Relaxed surfaces of Nb2S5Se (P-1)

Miller indices refer to the conventional cell with roughly a = 5.1 Å, b = 6.9 Å, c = 9.3 Å, alpha = 90.0°, beta = 97.2°, gamma = 90.0°. A slab's termination, or an adsorbate's site, needn't be the most stable one. Unless it was free, the lattice is the bulk crystal's, which may come from another functional.

A (001) slab (8 Nb, 20 S and 4 Se atoms), relaxed in r2SCAN+rVV10:
32
Lattice="5.09 0 0 0.0004 6.8182 0 0 0 30.3443" pbc="T T F"
S 2.22 4.309 7.419
S 4.238 4.308 7.406
S 2.231 0.877 7.698
S 4.245 0.878 7.704
Nb 3.236 2.795 9.135
Nb 3.237 5.798 9.166
S 0.692 2.653 10.025
Se 0.692 5.939 10.132
Se 3.237 0.938 11.016
S 3.24 4.229 11.128
Nb 0.693 1.08 11.981
Nb 0.697 4.086 12.018
S 1.705 6.01 13.446
S 4.782 6.004 13.459
S 1.74 2.562 13.697
S 4.814 2.567 13.766
S 1.046 4.379 16.647
S 3.063 4.373 16.578
S 1.081 0.931 16.898
S 3.095 0.937 16.885
Nb 2.089 2.854 18.326
Nb 2.094 5.86 18.363
S 4.636 2.711 19.217
Se 4.639 6.003 19.328
Se 2.094 1.001 20.212
S 2.094 4.288 20.319
Nb 4.639 1.143 21.179
Nb 4.64 4.146 21.209
S 0.555 6.063 22.646
S 3.631 6.063 22.64
S 0.566 2.632 22.925
S 3.638 2.633 22.938

A (001) slab (12 Nb, 30 S and 6 Se atoms), relaxed in r2SCAN+rVV10 with the first 16 atoms held:
48
Lattice="5.09 0 0 0.0004 6.8182 0 0 0 39.5309" pbc="T T F"
S 1.044 4.379 16.644
S 3.061 4.373 16.577
S 1.077 0.931 16.895
S 3.091 0.938 16.883
Nb 2.085 2.855 18.323
Nb 2.09 5.861 18.36
S 4.632 2.713 19.213
Se 4.635 6.001 19.323
Se 2.089 1 20.208
S 2.092 4.289 20.318
Nb 4.634 1.141 21.171
Nb 4.639 4.147 21.208
S 0.557 6.07 22.636
S 3.633 6.064 22.648
S 0.591 2.623 22.887
S 3.664 2.628 22.954
S 2.22 4.309 7.419
S 4.238 4.308 7.406
S 2.231 0.877 7.698
S 4.245 0.878 7.704
Nb 3.236 2.795 9.135
Nb 3.237 5.798 9.166
S 0.692 2.653 10.025
Se 0.692 5.939 10.132
Se 3.237 0.938 11.016
S 3.24 4.229 11.128
Nb 0.693 1.08 11.981
Nb 0.697 4.086 12.018
S 1.705 6.01 13.446
S 4.782 6.004 13.459
S 1.74 2.562 13.697
S 4.814 2.567 13.766
S 1.911 4.434 25.765
S 4.984 4.44 25.834
S 1.943 0.998 26.072
S 5.019 0.992 26.085
Nb 0.937 2.915 27.513
Nb 0.942 5.922 27.55
S 3.484 2.772 28.403
Se 3.487 6.064 28.515
Se 0.942 1.062 29.399
S 0.942 4.349 29.506
Nb 3.487 1.204 30.365
Nb 3.488 4.207 30.396
S 2.479 6.124 31.827
S 4.493 6.124 31.833
S 2.486 2.694 32.124
S 4.504 2.693 32.112
